Relaxed structures: Im-3m Cr(110) on P63/mmc WSe2(0001)

4 cells of Cr(110) on 5 of WSe2(0001), with [001] along [1-100]; the film is strained by −1.2% and −3.2% in the plane and +2.4% along its normal. The learned potential PET-MAD placed the film on the substrate, for up to three pairs of terminations. DFT then relaxed up to 6 Å on each side of the interface, with the rest of the substrate held and the rest of the film rigid, and the same atoms of each slab alone.

The strained slab of Im-3m Cr(110) alone (Cr48), relaxed in r2SCAN+rVV10:
48
Lattice="0 5.7146 0 -8.2483 -2.8573 0 0 0 24" pbc="T T F"
Cr -8.137 -0.838 6.738
Cr -4.013 -0.838 6.738
Cr -6.075 0.591 6.738
Cr -1.95 0.591 6.738
Cr -8.137 2.019 6.738
Cr -4.013 2.019 6.738
Cr -6.075 3.448 6.738
Cr -1.95 3.448 6.738
Cr -8.137 -2.267 8.847
Cr -6.075 -0.838 8.847
Cr -8.137 0.591 8.847
Cr -4.013 0.591 8.847
Cr -6.075 2.019 8.847
Cr -1.951 2.019 8.847
Cr -4.013 3.448 8.847
Cr -1.951 4.877 8.847
Cr -8.137 -0.838 10.956
Cr -4.013 -0.838 10.956
Cr -6.075 0.591 10.956
Cr -1.951 0.591 10.956
Cr -8.137 2.019 10.956
Cr -4.013 2.019 10.956
Cr -6.075 3.448 10.956
Cr -1.951 3.448 10.956
Cr -8.137 -2.267 13.068
Cr -6.075 -0.838 13.068
Cr -8.137 0.591 13.068
Cr -4.013 0.591 13.068
Cr -6.075 2.019 13.068
Cr -1.951 2.02 13.068
Cr -4.013 3.448 13.068
Cr -1.951 4.877 13.068
Cr -8.137 -0.838 15.204
Cr -4.013 -0.838 15.204
Cr -6.075 0.591 15.204
Cr -1.951 0.591 15.204
Cr -8.137 2.019 15.204
Cr -4.013 2.019 15.204
Cr -6.075 3.448 15.204
Cr -1.951 3.448 15.204
Cr -8.137 -2.267 17.341
Cr -6.075 -0.838 17.341
Cr -8.137 0.591 17.341
Cr -4.013 0.591 17.341
Cr -6.075 2.019 17.341
Cr -1.951 2.02 17.341
Cr -4.013 3.448 17.341
Cr -1.951 4.877 17.341
